Relaxed structures: Pnnm CaCl2(100) on I4/mmm Ca4Bi2O(001)

5 cells of CaCl2(100) on 6 of Ca4Bi2O(001), with [012] along [2-10]; the film is strained by +1.9% and −2.1% in the plane and +0.5% along its normal. The learned potential PET-MAD placed the film on the substrate, for up to three pairs of terminations. DFT then relaxed up to 6 Å on each side of the interface, with the rest of the substrate held and the rest of the film rigid, and the same atoms of each slab alone.

The interface (36 Bi, 102 Ca, 60 Cl and 18 O atoms), relaxed in r2SCAN+rVV10:
216
Lattice="4.7218 9.4436 0 -9.4436 9.4436 0 0 0 56" pbc="T T F"
Ca -0.003 4.722 6.839
Ca -4.724 9.444 6.839
Ca -0.003 9.444 6.839
Ca 4.719 9.444 6.839
Ca -4.724 14.165 6.839
Ca -0.003 14.165 6.839
Bi -2.367 7.083 6.983
Bi 2.355 7.083 6.983
Bi -7.088 11.805 6.983
Bi -2.367 11.805 6.983
Bi 2.355 11.805 6.983
Bi -2.367 16.526 6.983
O -0.001 4.72 9.301
O -4.723 9.442 9.301
O -0.001 9.442 9.301
O 4.721 9.442 9.301
O -4.723 14.164 9.301
O -0.001 14.164 9.301
Ca -0.001 2.36 9.366
Ca -2.363 4.721 9.364
Ca 2.358 4.721 9.364
Ca -4.722 7.082 9.366
Ca -0.001 7.082 9.366
Ca -7.085 9.443 9.364
Ca -2.363 9.443 9.364
Ca 2.358 9.443 9.364
Ca -4.722 11.803 9.366
Ca -0.001 11.803 9.366
Ca -2.363 14.165 9.364
Ca -4.722 16.525 9.366
Bi -2.361 2.361 11.684
Bi -7.083 7.083 11.684
Bi -2.361 7.083 11.684
Bi 2.361 7.083 11.684
Bi -7.083 11.805 11.684
Bi -2.361 11.805 11.684
Ca 0 0 12.055
Ca -4.722 4.722 12.055
Ca 0 4.722 12.055
Ca -4.722 9.444 12.055
Ca 0 9.444 12.055
Ca -4.722 14.165 12.055
Ca -2.361 2.361 14.913
Ca -7.083 7.083 14.913
Ca -2.361 7.083 14.913
Ca 2.361 7.083 14.913
Ca -7.083 11.805 14.913
Ca -2.361 11.805 14.913
Bi 0 0 15.284
Bi -4.722 4.722 15.284
Bi 0 4.722 15.284
Bi -4.722 9.444 15.284
Bi 0 9.444 15.284
Bi -4.722 14.165 15.284
O -2.361 2.361 17.601
Ca 0 2.361 17.601
Ca -2.361 4.722 17.601
Ca 2.361 4.722 17.601
O -7.083 7.083 17.601
Ca -4.722 7.083 17.601
O -2.361 7.083 17.601
Ca 0 7.083 17.601
O 2.361 7.083 17.601
Ca -7.083 9.444 17.601
Ca -2.361 9.444 17.601
Ca 2.361 9.444 17.601
O -7.083 11.805 17.601
Ca -4.722 11.805 17.601
O -2.361 11.805 17.601
Ca 0 11.805 17.601
Ca -2.361 14.165 17.601
Ca -4.722 16.526 17.601
Bi 0 0 19.917
Bi -4.722 4.722 19.917
Bi 0 4.722 19.917
Bi -4.722 9.444 19.917
Bi 0 9.444 19.917
Bi -4.722 14.165 19.917
Ca -2.361 2.361 20.288
Ca -7.083 7.083 20.288
Ca -2.361 7.083 20.288
Ca 2.361 7.083 20.288
Ca -7.083 11.805 20.288
Ca -2.361 11.805 20.288
Ca 0 0 23.146
Ca -4.722 4.722 23.146
Ca 0 4.722 23.146
Ca -4.722 9.444 23.146
Ca 0 9.444 23.146
Ca -4.722 14.165 23.146
Bi -2.361 2.361 23.517
Bi -7.083 7.083 23.517
Bi -2.361 7.083 23.517
Bi 2.361 7.083 23.517
Bi -7.083 11.805 23.517
Bi -2.361 11.805 23.517
O -4.74 9.457 25.593
Ca 0.004 2.354 25.832
Ca -2.385 4.721 25.792
Ca -4.742 7.123 25.813
Ca 0.003 7.097 25.787
O 0.007 9.431 25.821
Ca 2.371 9.44 25.837
Ca -2.405 9.463 25.799
Ca -4.715 11.776 25.846
Ca -0.019 11.788 25.808
Ca -2.359 14.147 25.825
Ca -7.055 14.164 25.836
O -0.005 14.168 25.838
O 0.001 4.725 25.87
O -9.427 9.451 25.893
Ca -7.05 9.458 25.857
O -4.713 14.157 25.859
Ca -4.694 16.527 25.854
Bi -2.399 7.131 28.039
Bi -7.03 7.109 28.231
Bi 2.418 7.076 28.206
Bi -2.364 11.769 28.181
Bi 2.314 11.798 28.181
Ca -0.017 4.758 28.29
Ca -0.037 9.42 28.349
Bi -7.111 11.822 28.311
Ca -0.005 0.048 28.424
Ca -4.681 14.12 28.418
Ca 0.022 14.123 28.354
Ca -4.729 9.47 28.871
Cl -0.402 5.147 30.871
Cl -4.158 4.915 31.001
Cl 0.122 8.8 30.973
Cl -4.366 14.535 31.007
Cl 4.128 9.965 31.084
Ca -2.251 7.112 31.191
Cl -4.678 8.464 31.459
Ca 3.306 7.121 31.589
Ca 1.526 11.133 31.633
Ca -1.835 15.739 31.555
Ca 0.752 3.02 31.939
Cl -3.788 16.881 33.11
Cl 2.049 5.22 33.201
Cl -0.573 11.383 33.16
Cl -1.65 3.139 33.372
Cl 2.342 8.82 33.679
Cl -4.223 12.402 33.68
Cl -1.566 7.044 33.822
Cl -7.886 10.815 33.834
Cl -5.445 5.55 34.021
Ca -1.915 12.663 35.026
Ca -2.893 5.008 35.083
Ca 0.928 6.913 35.1
Ca -5.577 10.774 35.198
Ca -4.702 18.313 35.156
Cl -0.459 5.072 36.542
Cl 3.319 6.961 36.542
Cl -7.069 8.85 36.542
Cl -3.292 10.739 36.542
Cl 0.486 12.627 36.542
Cl -0.931 1.296 36.831
Cl -3.764 6.962 36.831
Cl 0.014 8.851 36.831
Cl -6.597 12.628 36.831
Cl -2.819 14.517 36.831
Ca 0.493 3.178 38.246
Ca -6.117 6.955 38.246
Ca -2.34 8.844 38.246
Ca 1.437 10.732 38.246
Ca -5.173 14.51 38.246
Cl -1.862 3.17 39.659
Cl 1.915 5.059 39.659
Cl -4.695 8.836 39.659
Cl -0.918 10.725 39.659
Cl -3.751 16.391 39.659
Cl -1.39 6.947 39.949
Cl 2.388 8.836 39.949
Cl -8 10.725 39.949
Cl -4.223 12.613 39.949
Cl -0.445 14.502 39.949
Ca -2.814 5.065 41.363
Ca 0.963 6.954 41.363
Ca -5.647 10.731 41.363
Ca -1.87 12.62 41.363
Ca -4.703 18.286 41.363
Cl -0.459 5.072 42.777
Cl 3.319 6.961 42.777
Cl -7.069 8.85 42.777
Cl -3.292 10.739 42.777
Cl 0.486 12.627 42.777
Cl -0.931 1.296 43.066
Cl -3.764 6.962 43.066
Cl 0.014 8.851 43.066
Cl -6.597 12.628 43.066
Cl -2.819 14.517 43.066
Ca 0.499 3.156 44.485
Ca -6.112 6.934 44.485
Ca -2.334 8.823 44.485
Ca 1.443 10.711 44.485
Ca -5.168 14.489 44.485
Cl -1.332 6.827 46.025
Cl 2.445 8.716 46.025
Cl -7.943 10.605 46.025
Cl -4.165 12.493 46.025
Cl -0.388 14.382 46.025
Cl -1.783 2.998 46.052
Cl 1.994 4.886 46.052
Cl -4.616 8.664 46.052
Cl -0.839 10.553 46.052
Cl -3.672 16.219 46.052
Ca -2.789 5.017 47.582
Ca 0.989 6.906 47.582
Ca -5.622 10.683 47.582
Ca -1.844 12.572 47.582
Ca -4.677 18.238 47.582
Cl -0.696 5.555 49.143
Cl 3.081 7.444 49.143
Cl -7.307 9.333 49.143
Cl -3.529 11.222 49.143
Cl 0.248 13.11 49.143

The strained slab of Pnnm CaCl2(100) alone (30 Ca and 60 Cl atoms), relaxed in r2SCAN+rVV10:
90
Lattice="4.7218 9.4436 0 -9.4436 9.4436 0 0 0 32" pbc="T T F"
Cl -1.138 1.731 6.702
Cl -3.97 7.397 6.701
Cl -0.184 9.27 6.707
Cl -6.8 13.053 6.705
Cl -3.023 14.943 6.704
Ca 0.519 3.137 8.224
Ca -6.09 6.914 8.223
Ca -2.312 8.802 8.223
Ca 1.465 10.692 8.224
Ca -5.147 14.468 8.223
Cl -1.814 3.083 9.773
Cl 1.961 4.975 9.767
Cl -1.323 6.817 9.784
Cl 2.455 8.707 9.786
Cl -4.648 8.751 9.767
Cl -7.933 10.595 9.785
Cl -0.872 10.643 9.766
Cl -4.156 12.485 9.786
Cl -0.377 14.373 9.784
Cl -3.705 16.308 9.765
Ca -2.804 5.059 11.323
Ca 0.973 6.949 11.322
Ca -5.637 10.726 11.322
Ca -1.86 12.615 11.322
Ca -4.693 18.281 11.322
Cl -0.455 5.083 12.74
Cl 3.322 6.972 12.74
Cl -7.066 8.861 12.74
Cl -3.288 10.749 12.74
Cl 0.489 12.638 12.74
Cl -0.927 1.306 13.029
Cl -3.76 6.973 13.029
Cl 0.017 8.861 13.029
Cl -6.593 12.639 13.029
Cl -2.816 14.528 13.029
Ca 0.496 3.188 14.444
Ca -6.114 6.965 14.444
Ca -2.337 8.854 14.444
Ca 1.441 10.743 14.444
Ca -5.17 14.521 14.444
Cl -1.859 3.181 15.857
Cl 1.919 5.069 15.857
Cl -4.692 8.847 15.857
Cl -0.914 10.736 15.857
Cl -3.748 16.402 15.857
Cl -1.386 6.958 16.147
Cl 2.391 8.846 16.147
Cl -7.997 10.735 16.147
Cl -4.22 12.624 16.147
Cl -0.442 14.513 16.147
Ca -2.811 5.075 17.561
Ca 0.967 6.964 17.561
Ca -5.644 10.742 17.561
Ca -1.866 12.63 17.561
Ca -4.699 18.297 17.561
Cl -0.455 5.083 18.975
Cl 3.322 6.972 18.975
Cl -7.066 8.861 18.975
Cl -3.288 10.749 18.975
Cl 0.489 12.638 18.975
Cl -0.927 1.306 19.264
Cl -3.76 6.973 19.264
Cl 0.017 8.861 19.264
Cl -6.593 12.639 19.264
Cl -2.816 14.528 19.264
Ca 0.502 3.167 20.683
Ca -6.108 6.945 20.683
Ca -2.331 8.833 20.683
Ca 1.446 10.722 20.683
Ca -5.164 14.499 20.683
Cl -1.329 6.838 22.223
Cl 2.449 8.726 22.223
Cl -7.939 10.615 22.223
Cl -4.162 12.504 22.223
Cl -0.385 14.393 22.223
Cl -1.78 3.008 22.25
Cl 1.998 4.897 22.25
Cl -4.613 8.674 22.25
Cl -0.835 10.563 22.25
Cl -3.668 16.229 22.25
Ca -2.785 5.028 23.78
Ca 0.992 6.916 23.78
Ca -5.618 10.694 23.78
Ca -1.841 12.582 23.78
Ca -4.674 18.249 23.78
Cl -0.693 5.566 25.341
Cl 3.085 7.455 25.341
Cl -7.303 9.344 25.341
Cl -3.526 11.232 25.341
Cl 0.251 13.121 25.341
